Relaxed surfaces of PCuS4Tl2 (C222)

Miller indices refer to the conventional cell with roughly a = 5.3 Å, b = 13.0 Å, c = 5.3 Å. A slab's termination, or an adsorbate's site, needn't be the most stable one. Unless it was free, the lattice is the bulk crystal's, which may come from another functional.

A (010) slab (2 Cu, 2 P, 8 S and 4 Tl atoms), relaxed in r2SCAN+rVV10:
16
Lattice="5.1162 0 0 0 5.2008 0 0 0 27.5083" pbc="T T F"
Tl 3.775 1.244 7.675
S 1.138 1.427 9.266
S 3.935 3.748 9.258
Cu 2.552 0.001 10.486
P 0.017 2.634 10.513
S 3.973 1.429 11.739
S 1.151 3.808 11.762
Tl 1.303 1.311 13.744
Tl 3.813 3.911 13.764
S 3.966 1.207 15.747
S 1.143 4.029 15.769
P 5.099 0.034 16.995
Cu 2.564 2.602 17.022
S 3.978 4.027 18.242
S 1.181 1.148 18.25
Tl 1.341 3.845 19.833

A (001) slab (6 Cu, 6 P, 24 S and 12 Tl atoms), relaxed in r2SCAN+rVV10 with the first 18 atoms held:
48
Lattice="7.0512 0 0 -3.2151 9.6684 0 0 0 29.7486" pbc="T T F"
Cu 0.959 2.417 12.316
Cu 2.877 7.251 12.316
Tl 4.485 2.417 13.574
Tl -0.649 7.251 13.574
S 1.609 0.636 13.716
S 0.309 4.198 13.716
S 3.527 5.47 13.716
S 2.227 9.032 13.716
P 0 0 14.874
P 1.918 4.834 14.874
S 6.316 1.566 16.032
S 2.653 3.268 16.032
S 1.183 6.4 16.032
S -2.48 8.102 16.032
Tl 3.526 0 16.174
Tl -1.608 4.834 16.174
Cu 0.959 2.417 17.432
Cu 2.877 7.251 17.432
Tl -0.649 7.251 8.323
Tl 4.485 2.417 8.419
S 1.443 0.478 8.545
S 0.475 4.356 8.545
S 3.618 5.464 8.603
S 2.136 9.039 8.603
Cu 0.959 2.417 9.641
P 2.036 4.995 9.737
P 3.718 9.507 9.737
S 6.31 1.483 10.938
S 2.66 3.351 10.938
S 1.228 6.476 10.923
S -2.525 8.027 10.923
Tl 3.396 0.005 10.993
Tl -1.478 4.829 10.993
Tl 4.485 2.417 18.713
S 1.66 0.71 18.796
S 0.258 4.124 18.796
S 3.44 5.456 18.847
Tl -0.649 7.251 18.807
S 2.315 9.047 18.847
P 0.088 0.191 19.998
P 1.83 4.644 19.998
Cu 2.877 7.251 20.32
S 6.291 1.642 21.104
S 2.679 3.192 21.104
S 1.126 6.144 21.224
S -2.423 8.359 21.224
Tl 5.102 4.953 21.453
Tl 0.652 9.55 21.453

A (010) slab (3 Cu, 3 P, 12 S and 6 Tl atoms), relaxed in r2SCAN+rVV10 with the first 10 atoms held:
24
Lattice="5.1162 0 0 0 5.2008 0 0 0 34.0624" pbc="T T F"
Tl 1.3 1.3 13.754
Tl 3.816 3.901 13.754
S 3.958 1.185 15.77
S 1.158 4.016 15.77
P 0 0 17.031
Cu 2.558 2.6 17.031
S 1.158 1.185 18.292
S 3.958 4.016 18.292
Tl 3.816 1.3 20.308
Tl 1.3 3.901 20.308
Tl 3.775 1.244 7.675
S 1.138 1.427 9.266
S 3.935 3.748 9.258
Cu 2.552 0.001 10.486
P 0.017 2.634 10.513
S 3.973 1.429 11.739
S 1.151 3.808 11.762
S 1.143 1.429 22.324
S 3.966 3.808 22.301
P 5.099 2.634 23.549
Cu 2.564 0.001 23.576
S 3.978 1.427 24.796
S 1.181 3.748 24.804
Tl 1.341 1.244 26.387
